Relaxed point defects in CaCd2P2 (P-3m1)

Each is one defect in a periodic cell, named by the atoms that it adds and removes. Nearby atoms may have rearranged, and its site needn't be the most stable one. Unless it was free, the lattice is the bulk crystal's, which may come from another functional.

One P vacancy (Ca10Cd20P19, charge +3), relaxed in r2SCAN:
49
Lattice="6.4315 -3.7132 7.0427 8.5753 0 -7.0427 4.2876 7.4264 7.0427" pbc="T T T"
Cd 10.711 -1.333 -2.517
Cd 8.552 2.477 -2.32
P 6.429 1.236 -1.785
P 10.699 1.246 -1.803
P 12.894 -2.467 -1.658
Ca 12.725 0.084 -0.125
Ca 8.557 -0.053 0.014
Ca 4.269 -0.031 -0.039
Ca 10.761 3.731 -0.007
P 12.85 2.448 1.647
P 8.581 2.475 1.648
P 10.765 6.188 1.638
P 6.431 -1.239 1.68
P 10.741 -1.216 1.668
P 4.287 2.487 1.66
Cd 8.57 -2.471 2.539
Cd 6.453 1.227 2.517
Cd 10.712 1.252 2.548
Cd 8.591 4.949 2.514
Cd 12.861 4.933 2.573
Cd 12.548 -2.674 2.683
Cd 2.485 1.033 2.665
Cd 15.003 1.625 2.676
Cd 8.546 2.485 4.447
Cd 6.435 -1.231 4.478
Cd 10.655 -1.192 4.527
Cd 4.369 2.509 4.506
Cd 17.232 2.494 4.526
Cd 10.729 6.107 4.548
Cd 6.471 6.218 4.457
Cd 12.801 2.479 4.551
P 15.016 1.232 5.261
P 10.703 1.261 5.327
P 4.332 4.941 5.322
P 8.573 4.944 5.309
P 12.869 4.929 5.345
P 8.55 -2.453 5.384
P 6.438 1.208 5.388
Ca 8.706 0.094 6.946
Ca 4.322 7.263 6.939
Ca 6.473 3.694 7.001
Ca 10.71 3.726 7.045
Ca 15.019 3.716 7.04
Ca 12.839 0.036 7.063
P 8.605 2.45 8.736
P 12.876 2.489 8.725
P 6.422 6.166 8.719
Cd 10.759 1.242 9.599
Cd 8.603 4.951 9.591

One P vacancy (Ca10Cd20P19, charge -3), loosely relaxed in r2SCAN:
49
Lattice="6.4315 -3.7132 7.0427 8.5753 0 -7.0427 4.2876 7.4264 7.0427" pbc="T T T"
Cd 10.688 -1.112 -2.66
Cd 8.455 2.583 -2.547
P 12.842 -2.47 -1.718
P 10.614 1.289 -1.698
P 6.42 1.241 -1.538
Ca 12.832 7.291 -0.067
Ca 8.587 -0.005 0.034
Ca 12.749 0.008 -0.025
Ca 4.211 0.057 0.111
Ca 6.456 3.71 0.073
Ca 10.735 3.699 0.064
P 6.414 -1.238 1.716
P 10.699 -1.236 1.72
P 4.383 2.472 1.74
P 8.608 2.439 1.774
P 12.967 2.383 1.768
P 10.718 6.121 1.756
Cd 1.444 1.664 2.004
Cd 13.358 -2.235 2.191
Cd 15.125 0.74 2.424
Cd 10.771 1.226 2.549
Cd 12.872 4.89 2.519
Cd 8.573 -2.457 2.562
Cd 6.466 1.223 2.567
Cd 8.603 4.923 2.571
Cd 10.843 -1.312 4.416
Cd 4.162 2.39 4.399
Cd 17.066 2.418 4.45
Cd 6.418 -1.252 4.54
Cd 13.002 2.456 4.495
Cd 6.437 6.168 4.536
Cd 10.743 6.308 4.452
Cd 8.583 2.472 4.551
P 8.593 -2.466 5.325
P 10.778 1.235 5.333
P 4.283 4.895 5.335
P 12.876 4.97 5.349
P 6.411 1.212 5.411
P 8.594 4.964 5.384
P 15.031 1.3 5.6
Ca 8.735 0.024 6.98
Ca 10.759 3.73 7.04
Ca 6.442 3.667 7.111
Ca 15.058 3.773 7.108
P 8.627 2.443 8.749
P 12.897 2.49 8.774
P 6.422 6.157 8.754
Cd 8.56 4.912 9.55
Cd 10.764 1.219 9.576

One P vacancy (Ca10Cd20P19, charge +1), relaxed in r2SCAN:
49
Lattice="6.4315 -3.7132 7.0427 8.5753 0 -7.0427 4.2876 7.4264 7.0427" pbc="T T T"
Cd 8.56 2.477 -2.809
Cd 10.726 -1.245 -2.547
P 12.882 -2.473 -1.662
P 6.472 1.252 -1.717
P 10.667 1.266 -1.745
Ca 12.738 0.072 -0.072
Ca 4.28 0 0.009
Ca 8.577 0.023 -0.009
Ca 6.475 3.704 -0.009
Ca 10.712 3.707 -0.004
P 6.438 -1.252 1.7
P 10.783 -1.242 1.709
P 12.893 2.438 1.691
P 4.246 2.465 1.719
P 8.571 2.484 1.736
P 10.739 6.237 1.686
Cd 8.597 -2.465 2.549
Cd 15.009 1.122 2.543
Cd 12.969 -2.434 2.556
Cd 6.419 1.22 2.563
Cd 10.729 1.239 2.554
Cd 2.06 1.275 2.553
Cd 12.86 4.94 2.559
Cd 8.595 4.973 2.556
Cd 10.735 -1.252 4.501
Cd 6.434 -1.238 4.505
Cd 4.294 2.458 4.495
Cd 8.568 2.481 4.504
Cd 12.893 2.477 4.504
Cd 17.147 2.462 4.496
Cd 6.446 6.195 4.497
Cd 10.715 6.193 4.513
P 10.743 1.243 5.335
P 15.021 1.189 5.319
P 4.298 4.929 5.34
P 12.87 4.952 5.342
P 8.568 -2.456 5.385
P 6.429 1.215 5.406
P 8.579 4.954 5.357
Ca 8.701 0.067 6.974
Ca 10.73 3.721 7.041
Ca 15.016 3.719 7.05
Ca 4.295 7.291 6.964
Ca 6.436 3.702 7.055
P 8.568 2.428 8.759
P 12.872 2.481 8.754
P 6.422 6.215 8.756
Cd 10.741 1.237 9.587
Cd 8.58 4.932 9.6

One P vacancy (Ca10Cd20P19, charge -1), relaxed in r2SCAN:
49
Lattice="6.4315 -3.7132 7.0427 8.5753 0 -7.0427 4.2876 7.4264 7.0427" pbc="T T T"
Cd 10.744 -1.163 -2.653
Cd 8.596 2.576 -2.565
P 12.878 -2.475 -1.692
P 6.484 1.269 -1.671
P 10.658 1.273 -1.712
Ca 12.726 0.101 -0.083
Ca 8.618 0.019 0
Ca 10.736 3.74 0.028
Ca 4.279 -0.02 0.053
Ca 6.451 3.706 0.056
P 6.48 -1.272 1.708
P 10.824 -1.224 1.731
P 4.28 2.41 1.732
P 12.834 2.517 1.735
P 8.593 2.521 1.778
P 10.762 6.382 1.755
Cd 1.68 1.316 2.148
Cd 14.799 0.846 2.438
Cd 8.647 -2.466 2.55
Cd 13.238 -2.158 2.497
Cd 12.863 5.001 2.529
Cd 6.438 1.219 2.558
Cd 10.727 1.254 2.563
Cd 8.641 5.019 2.555
Cd 4.213 2.411 4.415
Cd 6.437 -1.255 4.504
Cd 10.778 -1.268 4.497
Cd 17.078 2.412 4.461
Cd 8.567 2.47 4.543
Cd 12.93 2.488 4.489
Cd 6.438 6.153 4.506
Cd 10.741 6.247 4.506
P 8.598 -2.485 5.34
P 4.284 4.901 5.324
P 12.888 4.977 5.348
P 6.412 1.204 5.399
P 10.741 1.231 5.362
P 8.599 4.954 5.372
P 15 1.271 5.502
Ca 4.317 7.29 6.945
Ca 8.653 -0.036 7.01
Ca 10.751 3.707 7.036
Ca 6.424 3.657 7.096
Ca 15.045 3.772 7.051
P 6.506 6.089 8.741
P 8.495 2.295 8.798
P 12.877 2.481 8.767
Cd 10.733 1.194 9.546
Cd 8.617 4.828 9.558

One P vacancy (Ca10Cd20P19, charge -2, atomic moments summing to 1.3 μB), relaxed in r2SCAN:
49
Lattice="6.4315 -3.7132 7.0427 8.5753 0 -7.0427 4.2876 7.4264 7.0427" pbc="T T T"
Cd 10.696 -1.122 -2.605
Cd 8.537 2.483 -2.518
P 12.842 -2.492 -1.732
P 10.675 1.26 -1.569
P 6.44 1.237 -1.496
Ca 12.785 0.036 -0.081
Ca 4.259 0.023 0.069
Ca 8.595 -0.008 0.058
Ca 6.449 3.71 0.053
Ca 10.735 3.715 0.071
P 6.437 -1.252 1.74
P 4.22 2.459 1.749
P 10.807 -1.271 1.759
P 12.944 2.418 1.755
P 8.586 2.48 1.771
P 10.743 6.258 1.763
Cd 15.048 0.615 2.245
Cd 1.58 1.561 2.247
Cd 13.39 -2.196 2.257
Cd 6.405 1.25 2.545
Cd 10.763 1.225 2.526
Cd 12.87 4.926 2.54
Cd 8.615 -2.459 2.563
Cd 8.619 4.978 2.564
Cd 4.165 2.413 4.44
Cd 17.046 2.4 4.428
Cd 6.422 -1.254 4.524
Cd 10.855 -1.306 4.458
Cd 13.002 2.445 4.469
Cd 8.591 2.484 4.518
Cd 6.431 6.166 4.517
Cd 10.743 6.309 4.487
P 8.597 -2.472 5.343
P 6.413 1.239 5.337
P 10.775 1.238 5.324
P 4.272 4.913 5.33
P 8.59 4.966 5.377
P 12.875 4.959 5.353
P 15.027 1.225 5.514
Ca 8.682 0.04 6.924
Ca 4.268 7.319 6.935
Ca 10.741 3.724 7.033
Ca 6.421 3.681 7.084
Ca 15.044 3.737 7.07
P 8.553 2.425 8.747
P 12.877 2.484 8.775
P 6.405 6.25 8.772
Cd 10.719 1.235 9.555
Cd 8.54 4.921 9.564

One P vacancy (Ca10Cd20P19, charge -4, atomic moments summing to 0.4 μB), relaxed in r2SCAN:
49
Lattice="6.4315 -3.7132 7.0427 8.5753 0 -7.0427 4.2876 7.4264 7.0427" pbc="T T T"
Cd 10.682 -1.061 -2.65
Cd 8.469 2.503 -2.564
P 12.826 -2.492 -1.74
P 10.646 1.275 -1.543
P 6.394 1.212 -1.358
Ca 12.799 0.023 -0.072
Ca 8.606 -0.014 0.074
Ca 4.199 0.055 0.15
Ca 6.458 3.704 0.083
Ca 10.736 3.702 0.08
P 10.806 -1.274 1.765
P 6.462 -1.228 1.77
P 12.943 2.437 1.781
P 4.307 2.476 1.753
P 8.628 2.455 1.772
P 10.716 6.205 1.782
Cd 1.269 1.698 1.928
Cd 13.418 -2.205 2.243
Cd 15.061 0.572 2.151
Cd 10.793 1.214 2.534
Cd 6.45 1.27 2.538
Cd 12.858 4.927 2.537
Cd 8.627 -2.462 2.578
Cd 8.625 4.944 2.569
Cd 4.1 2.386 4.388
Cd 17.01 2.373 4.394
Cd 10.903 -1.333 4.457
Cd 13.049 2.446 4.473
Cd 8.601 2.481 4.533
Cd 6.433 6.151 4.534
Cd 10.747 6.356 4.491
Cd 6.42 -1.261 4.554
P 8.61 -2.482 5.315
P 6.412 1.244 5.326
P 10.798 1.243 5.324
P 4.272 4.891 5.327
P 8.597 4.962 5.39
P 12.879 4.978 5.367
P 15.032 1.251 5.605
Ca 8.706 0.041 6.924
Ca 4.244 7.278 6.928
Ca 6.442 3.656 7.132
Ca 10.76 3.737 7.054
Ca 15.057 3.748 7.086
P 8.621 2.471 8.743
P 12.901 2.484 8.777
P 6.416 6.183 8.77
Cd 8.567 4.931 9.546
Cd 10.739 1.228 9.551

One interstitial P atom (Ca10Cd20P21, charge +1), relaxed in r2SCAN:
51
Lattice="6.4315 -3.7132 7.0427 8.5753 0 -7.0427 4.2876 7.4264 7.0427" pbc="T T T"
Cd 8.531 2.469 -2.676
Cd 10.652 -1.339 -2.446
P 10.644 1.265 -1.783
P 6.367 1.266 -1.72
P 12.826 -2.48 -1.612
Ca 12.709 0.112 -0.073
Ca 4.303 -0.026 0.037
Ca 8.517 0.03 -0.005
Ca 6.46 3.706 -0.014
Ca 10.683 3.72 -0.019
Ca 12.683 7.157 0.068
P 14.576 -1.069 1.641
P 6.375 -1.234 1.748
P 4.486 2.449 1.708
P 8.63 2.496 1.66
P 12.827 2.541 1.652
P 10.591 -1.23 1.786
P 10.645 6.137 1.753
Cd 8.477 -2.457 2.466
Cd 10.75 1.268 2.517
Cd 14.985 1.352 2.475
Cd 12.678 -2.553 2.556
Cd 6.564 1.247 2.567
Cd 8.515 4.944 2.574
Cd 12.815 4.949 2.614
Cd 2.677 0.875 2.752
Cd 8.587 2.552 4.431
Cd 6.335 -1.188 4.531
Cd 4.344 2.518 4.524
Cd 12.906 2.518 4.463
Cd 17.116 2.467 4.528
Cd 10.664 6.201 4.532
Cd 10.618 -1.184 4.565
Cd 6.364 6.276 4.588
P 14.98 1.224 5.307
P 10.78 1.337 5.279
P 4.256 4.94 5.349
P 6.448 1.278 5.361
P 8.52 4.992 5.363
P 12.793 4.957 5.406
P 8.397 -2.359 5.616
Ca 8.776 0.436 6.934
Ca 6.44 3.717 7.051
Ca 10.68 3.748 7.063
Ca 14.963 3.69 7.071
P 7.805 -1.853 7.83
P 8.63 2.476 8.81
P 12.828 2.498 8.837
P 6.47 5.996 8.791
Cd 10.733 1.177 9.622
Cd 8.585 4.882 9.684

One interstitial P atom (Ca10Cd20P21, charge +3), relaxed in r2SCAN:
51
Lattice="6.4315 -3.7132 7.0427 8.5753 0 -7.0427 4.2876 7.4264 7.0427" pbc="T T T"
P 8.555 0.01 -4.53
Cd 10.675 -1.179 -2.496
Cd 8.578 2.518 -2.469
P 12.827 -2.421 -1.81
P 6.38 1.319 -1.727
P 10.758 1.314 -1.727
Ca 12.85 -0.018 -0.077
Ca 4.256 0.104 -0.049
Ca 8.545 0.086 -0.046
Ca 10.802 3.738 -0.037
P 6.363 -1.164 1.642
P 10.608 -1.14 1.586
P 12.929 2.337 1.623
P 4.381 2.574 1.602
P 14.969 -1.477 1.718
P 8.633 2.572 1.661
P 11.038 6.361 1.683
Cd 8.532 -2.405 2.48
Cd 6.481 1.317 2.523
Cd 10.724 1.286 2.558
Cd 15.038 1.271 2.621
Cd 8.503 4.953 2.627
Cd 12.553 -2.232 2.679
Cd 2.445 1.442 2.677
Cd 12.889 4.599 2.678
Cd 6.424 -1.139 4.405
Cd 17.159 2.498 4.44
Cd 6.447 6.267 4.443
Cd 8.578 2.516 4.498
Cd 4.398 2.553 4.533
Cd 10.627 -1.115 4.554
Cd 12.866 2.418 4.622
Cd 10.709 6.24 4.57
P 8.556 -2.398 5.274
P 6.46 1.271 5.343
P 15.055 1.276 5.346
P 4.307 5 5.27
P 8.564 5.018 5.318
P 12.85 4.952 5.328
P 10.699 1.304 5.353
Ca 8.582 0.039 7.007
Ca 12.906 0.071 7.036
Ca 6.414 3.732 6.998
Ca 10.696 3.761 7.03
Ca 15.022 3.789 7.005
P 8.558 2.503 8.711
P 12.929 2.555 8.696
P 6.175 6.364 8.729
Cd 10.772 1.304 9.539
Cd 8.597 4.966 9.592
Ca 10.721 3.783 13.68

One interstitial P atom (Ca10Cd20P21, charge -1), relaxed in r2SCAN:
51
Lattice="6.4315 -3.7132 7.0427 8.5753 0 -7.0427 4.2876 7.4264 7.0427" pbc="T T T"
Ca 8.618 -0.027 -6.962
P 9.923 -0.758 -4.585
Cd 8.573 2.54 -2.5
Cd 10.66 -1.201 -2.228
P 12.834 -2.467 -1.73
P 6.459 1.301 -1.74
P 10.697 1.369 -1.524
Ca 4.451 0.155 -0.075
Ca 12.836 0.037 0.022
Ca 8.542 0.036 0.058
Ca 10.669 3.783 0.06
P 6.508 -1.244 1.706
P 10.73 -1.22 1.696
P 14.933 -1.074 1.685
P 4.306 2.479 1.713
P 8.533 2.486 1.71
P 10.547 6.227 1.694
P 12.808 2.524 1.753
Cd 12.891 -2.449 2.515
Cd 10.691 1.248 2.536
Cd 8.605 -2.484 2.565
Cd 6.421 1.208 2.56
Cd 14.949 1.331 2.604
Cd 8.467 4.969 2.584
Cd 2.099 1.604 2.661
Cd 12.513 4.869 2.699
Cd 6.414 -1.275 4.475
Cd 10.71 -1.209 4.472
Cd 4.266 2.473 4.546
Cd 8.568 2.475 4.482
Cd 17.111 2.48 4.516
Cd 10.671 6.227 4.538
Cd 12.814 2.516 4.578
Cd 6.403 6.193 4.662
P 8.571 -2.432 5.349
P 6.409 1.19 5.304
P 8.573 4.932 5.309
P 10.689 1.237 5.357
P 14.953 1.286 5.385
P 4.229 4.95 5.363
P 12.74 4.947 5.524
Ca 8.554 0.008 7.038
Ca 6.384 3.486 6.975
Ca 12.832 0.047 7.078
Ca 10.651 3.714 7.092
Ca 14.931 3.708 7.088
P 6.911 5.901 7.982
P 8.58 2.388 8.759
P 12.789 2.481 8.776
Cd 8.629 4.904 9.547
Cd 10.706 1.223 9.642

One interstitial P atom (Ca10Cd20P21, charge -3), relaxed in r2SCAN:
51
Lattice="6.4315 -3.7132 7.0427 8.5753 0 -7.0427 4.2876 7.4264 7.0427" pbc="T T T"
Ca 8.543 0.018 -6.886
P 9.007 -0.187 -3.793
Cd 8.745 2.362 -2.577
Cd 10.644 -1.192 -2.207
P 12.805 -2.451 -1.704
P 6.399 1.326 -1.709
P 10.789 1.361 -1.257
Ca 4.464 -0.034 -0.192
Ca 8.536 0.028 0.011
Ca 12.871 0.064 0.085
Ca 10.692 3.801 0.092
P 14.996 -1.054 1.641
P 6.411 -1.246 1.732
P 4.283 2.472 1.692
P 8.524 2.46 1.694
P 10.56 6.189 1.662
P 10.712 -1.221 1.771
P 12.862 2.549 1.811
Cd 2.309 0.994 2.148
Cd 13.188 4.991 2.23
Cd 8.559 -2.487 2.546
Cd 6.397 1.225 2.532
Cd 10.702 1.265 2.532
Cd 8.496 4.952 2.518
Cd 12.916 -2.452 2.56
Cd 14.995 1.303 2.593
Cd 8.57 2.46 4.449
Cd 10.947 6.144 4.408
Cd 6.374 -1.26 4.494
Cd 10.676 -1.195 4.537
Cd 4.126 2.417 4.495
Cd 17.097 2.493 4.565
Cd 12.85 2.62 4.551
Cd 6.42 6.18 4.656
P 8.664 4.932 5.19
P 8.524 -2.434 5.347
P 6.39 1.228 5.28
P 14.964 1.215 5.341
P 10.688 1.272 5.366
P 4.237 4.938 5.351
P 12.792 4.859 5.772
Ca 6.509 3.587 6.884
Ca 8.526 0.042 7.043
Ca 12.84 0.016 7.018
Ca 10.649 3.691 7.108
Ca 14.937 3.67 7.132
P 6.731 6.022 7.991
P 12.764 2.442 8.813
P 8.566 2.477 8.772
Cd 8.444 5.014 9.566
Cd 10.66 1.219 9.661

One interstitial P atom (Ca10Cd20P21, charge -2, atomic moments summing to 0.5 μB), relaxed in r2SCAN:
51
Lattice="6.4315 -3.7132 7.0427 8.5753 0 -7.0427 4.2876 7.4264 7.0427" pbc="T T T"
Ca 8.547 0.01 -6.945
P 9.165 -0.289 -3.932
Cd 8.729 2.395 -2.589
Cd 10.654 -1.207 -2.169
P 12.823 -2.458 -1.705
P 6.459 1.28 -1.731
P 10.755 1.353 -1.317
Ca 4.457 -0.007 -0.164
Ca 8.54 0.024 0.061
Ca 12.864 0.054 0.06
Ca 10.654 3.778 0.075
P 14.999 -1.061 1.642
P 6.418 -1.241 1.739
P 4.331 2.503 1.668
P 8.532 2.469 1.722
P 10.552 6.173 1.687
P 10.727 -1.235 1.76
P 12.855 2.486 1.783
Cd 2.302 1.174 2.139
Cd 13.014 4.901 2.228
Cd 12.934 -2.466 2.533
Cd 10.691 1.247 2.549
Cd 8.567 -2.48 2.554
Cd 6.409 1.225 2.555
Cd 15.006 1.303 2.6
Cd 8.479 4.951 2.559
Cd 10.895 6.135 4.42
Cd 6.393 -1.25 4.498
Cd 10.717 -1.219 4.515
Cd 4.139 2.428 4.501
Cd 8.571 2.48 4.479
Cd 12.844 2.606 4.547
Cd 17.098 2.49 4.559
Cd 6.4 6.194 4.617
P 6.388 1.24 5.292
P 14.961 1.23 5.344
P 8.616 4.952 5.273
P 8.548 -2.43 5.353
P 10.7 1.257 5.359
P 4.233 4.937 5.357
P 12.779 4.881 5.723
Ca 6.473 3.598 6.914
Ca 12.864 0.016 7.009
Ca 8.539 0.068 7.018
Ca 10.655 3.698 7.117
Ca 14.927 3.668 7.129
P 6.683 6.059 8.112
P 12.771 2.45 8.812
P 8.561 2.481 8.767
Cd 8.472 5.005 9.586
Cd 10.656 1.235 9.658

P in place of one Ca atom (Ca9Cd20P21, charge +1), relaxed in r2SCAN:
50
Lattice="6.4315 -3.7132 7.0427 8.5753 0 -7.0427 4.2876 7.4264 7.0427" pbc="T T T"
Cd 10.684 -1.245 -2.574
Cd 8.54 2.428 -2.344
P 6.385 1.194 -1.735
P 10.706 1.217 -1.719
P 13.111 -2.508 -1.489
Ca 8.583 -0.051 0.016
Ca 4.263 -0.044 0.025
Ca 12.845 0.052 -0.015
Ca 10.748 3.718 -0.002
P 15.02 -1.385 1.46
P 4.27 2.441 1.65
P 6.439 -1.253 1.667
P 8.568 2.474 1.665
P 12.863 2.459 1.695
P 10.672 6.139 1.685
P 10.708 -1.278 1.781
Cd 12.864 5.015 2.381
Cd 12.906 -2.559 2.514
Cd 8.549 -2.526 2.507
Cd 2.143 1.201 2.527
Cd 6.427 1.283 2.475
Cd 10.7 1.254 2.513
Cd 15.029 1.283 2.524
Cd 8.57 4.947 2.577
Cd 6.435 -1.086 4.314
Cd 10.746 -1.185 4.47
Cd 4.288 2.46 4.462
Cd 8.547 2.496 4.472
Cd 12.839 2.496 4.452
Cd 10.735 6.112 4.462
Cd 17.261 2.465 4.618
Cd 6.378 6.177 4.59
P 15.001 1.212 5.243
P 10.7 1.248 5.331
P 6.423 1.251 5.352
P 4.315 4.86 5.369
P 12.905 4.921 5.366
P 8.575 4.952 5.38
P 8.35 -2.503 5.516
P 6.462 -2.901 6.823
Ca 8.608 0.049 7.032
Ca 6.444 3.713 7.045
Ca 10.717 3.673 7.039
Ca 12.816 0.02 7.054
Ca 15.009 3.656 7.086
P 8.623 2.441 8.785
P 12.852 2.45 8.782
P 6.532 6.126 8.851
Cd 10.736 1.179 9.646
Cd 8.633 4.882 9.605

P in place of one Ca atom (Ca9Cd20P21, charge -1), relaxed in r2SCAN:
50
Lattice="6.4315 -3.7132 7.0427 8.5753 0 -7.0427 4.2876 7.4264 7.0427" pbc="T T T"
Cd 10.749 -1.249 -2.512
Cd 8.64 2.516 -2.548
P 10.727 1.229 -1.682
P 6.483 1.309 -1.635
P 12.909 -2.512 -1.483
Ca 4.288 0 0.009
Ca 8.627 0.027 0.023
Ca 12.876 0.064 0.034
Ca 10.735 3.881 -0.037
P 4.289 2.409 1.644
P 10.752 -1.227 1.685
P 15.014 -1.141 1.721
P 8.581 2.502 1.699
P 12.834 2.552 1.695
P 6.469 -1.262 1.758
P 10.679 6.302 1.849
Cd 2.066 1.197 2.402
Cd 6.46 1.209 2.543
Cd 10.717 1.254 2.526
Cd 14.988 1.285 2.523
Cd 12.896 5.039 2.53
Cd 8.625 -2.482 2.606
Cd 12.922 -2.331 2.605
Cd 8.482 4.977 2.552
Cd 4.301 2.326 4.408
Cd 17.133 2.382 4.422
Cd 10.74 -1.229 4.506
Cd 8.581 2.484 4.5
Cd 12.825 2.502 4.47
Cd 6.467 -1.317 4.67
Cd 6.341 6.221 4.652
Cd 10.749 6.275 4.65
P 4.33 4.767 5.178
P 8.654 -2.465 5.349
P 10.714 1.256 5.341
P 8.583 4.984 5.292
P 6.476 1.206 5.353
P 14.941 1.267 5.35
P 12.863 4.965 5.353
P 18.032 3.185 6.932
Ca 8.584 -0.026 7.038
Ca 12.862 0.022 7.049
Ca 6.411 3.722 7.011
Ca 10.744 3.718 7.048
Ca 14.956 3.675 7.04
P 8.592 2.476 8.711
P 12.83 2.495 8.714
P 6.53 6.127 8.84
Cd 10.741 1.178 9.529
Cd 8.646 4.911 9.605

P in place of one Ca atom (Ca9Cd20P21, charge -3), loosely relaxed in r2SCAN:
50
Lattice="6.4315 -3.7132 7.0427 8.5753 0 -7.0427 4.2876 7.4264 7.0427" pbc="T T T"
Cd 10.64 -1.105 -2.755
Cd 8.712 2.57 -2.595
P 12.768 -2.262 -1.948
P 6.498 1.265 -1.838
P 10.707 1.236 -1.689
Ca 4.359 -0.024 -0.061
Ca 12.878 -0.011 -0.076
Ca 8.604 0.004 -0.044
Ca 10.773 3.589 0.047
P 11.345 7.121 0.868
P 6.484 -1.253 1.581
P 4.261 2.426 1.573
P 10.671 -1.147 1.682
P 15.107 -0.871 1.749
P 12.997 2.327 1.724
P 8.505 2.442 1.677
Cd 1.904 1.122 1.92
P 10.638 5.515 2.103
Cd 12.966 -2.154 2.468
Cd 6.407 1.15 2.473
Cd 10.725 1.303 2.526
Cd 13.043 4.798 2.491
Cd 8.561 -2.487 2.575
Cd 8.236 4.898 2.651
Cd 15.34 1.463 2.776
Cd 4.179 2.318 4.262
Cd 10.747 -1.225 4.451
Cd 8.572 2.479 4.475
Cd 12.946 2.493 4.531
Cd 6.455 -1.297 4.599
Cd 10.766 6.161 4.571
Cd 6.273 6.241 4.894
P 6.429 1.228 5.234
P 4.294 4.725 5.214
P 8.64 -2.409 5.316
P 10.752 1.266 5.288
Cd 17.421 2.684 5.407
P 8.514 4.947 5.354
P 12.95 4.951 5.39
P 15.088 1.308 5.453
Ca 12.882 0.021 7.011
Ca 8.588 0.1 7.003
Ca 6.439 3.606 7.002
Ca 10.741 3.73 6.999
Ca 15.033 3.787 7.183
P 8.663 2.544 8.561
P 6.479 6.084 8.565
P 12.773 2.5 8.692
Cd 8.619 4.939 9.524
Cd 10.63 1.273 9.62

P in place of one Ca atom (Ca9Cd20P21, charge -2, atomic moments summing to 0.5 μB), relaxed in r2SCAN:
50
Lattice="6.4315 -3.7132 7.0427 8.5753 0 -7.0427 4.2876 7.4264 7.0427" pbc="T T T"
Cd 10.64 -1.132 -2.746
Cd 8.715 2.54 -2.6
P 12.748 -2.323 -1.855
P 6.481 1.256 -1.834
P 10.706 1.201 -1.685
Ca 12.874 -0.005 -0.053
Ca 4.377 -0.029 -0.046
Ca 8.588 0.006 -0.043
Ca 10.796 3.53 -0.001
P 6.483 -1.249 1.644
P 4.274 2.428 1.589
P 10.642 -1.146 1.681
P 12.982 2.327 1.728
P 8.535 2.482 1.687
P 15.098 -0.908 1.759
Cd 1.932 1.126 1.9
P 10.685 5.627 1.913
Cd 12.9 -2.111 2.508
Cd 6.43 1.177 2.497
Cd 10.718 1.294 2.548
Cd 13.027 4.791 2.474
Cd 8.567 -2.491 2.615
Cd 8.304 4.932 2.661
Cd 15.302 1.438 2.763
Cd 4.175 2.312 4.276
Cd 10.711 -1.223 4.497
Cd 8.571 2.469 4.485
Cd 12.934 2.477 4.528
Cd 10.717 6.175 4.49
Cd 6.443 -1.315 4.624
Cd 6.289 6.236 4.867
Cd 17.378 2.603 5.175
P 4.309 4.721 5.243
P 6.424 1.216 5.255
P 10.75 1.264 5.31
P 12.885 4.959 5.327
P 8.624 -2.425 5.366
P 8.534 4.947 5.354
P 15.086 1.3 5.455
Ca 12.887 0.022 7.027
Ca 8.587 0.108 7.022
Ca 6.451 3.602 7.019
Ca 10.744 3.737 7.02
Ca 14.999 3.829 7.128
P 17.865 3.562 7.83
P 8.67 2.54 8.622
P 6.486 6.079 8.612
P 12.81 2.506 8.705
Cd 10.676 1.254 9.616
Cd 8.625 4.939 9.564

P in place of one Cd atom (Ca10Cd19P21, charge +3), relaxed in r2SCAN:
50
Lattice="6.4315 -3.7132 7.0427 8.5753 0 -7.0427 4.2876 7.4264 7.0427" pbc="T T T"
Cd 10.681 -1.229 -2.58
P 8.552 2.473 -2.633
P 6.769 1.409 -1.874
P 10.363 1.429 -1.879
P 12.834 -2.47 -1.666
Ca 4.265 -0.065 0.045
Ca 10.717 3.728 0.046
Ca 12.862 7.343 -0.017
Ca 8.56 -0.034 0.076
Ca 12.863 -0.012 0.091
Ca 6.418 3.738 0.07
P 6.441 -1.234 1.701
P 10.703 -1.216 1.696
P 4.327 2.472 1.693
P 8.561 2.477 1.717
P 12.834 2.465 1.663
P 10.724 6.154 1.672
P 15.004 -1.236 2.164
Cd 12.741 -2.564 2.449
Cd 2.262 1.175 2.422
Cd 15.031 1.387 2.407
Cd 12.88 4.924 2.523
Cd 8.562 -2.478 2.579
Cd 6.447 1.217 2.576
Cd 10.682 1.265 2.563
Cd 8.567 4.95 2.561
Cd 12.842 2.392 4.443
Cd 6.442 -1.242 4.523
Cd 10.748 -1.182 4.483
Cd 17.163 2.444 4.452
Cd 4.241 2.516 4.462
Cd 8.532 2.491 4.513
Cd 10.807 6.146 4.453
Cd 6.446 6.212 4.503
P 14.987 0.861 5.167
P 12.922 4.879 5.322
P 4.286 4.959 5.35
P 8.621 5.01 5.325
P 8.632 -2.446 5.38
P 6.349 1.227 5.397
P 10.699 1.249 5.359
Ca 8.66 0.048 7.041
Ca 6.448 3.736 7.003
Ca 10.741 3.731 7.035
Ca 14.981 3.776 7.093
P 8.62 2.5 8.742
P 12.885 2.492 8.733
P 6.444 6.157 8.739
Cd 10.762 1.255 9.582
Cd 8.611 4.962 9.601
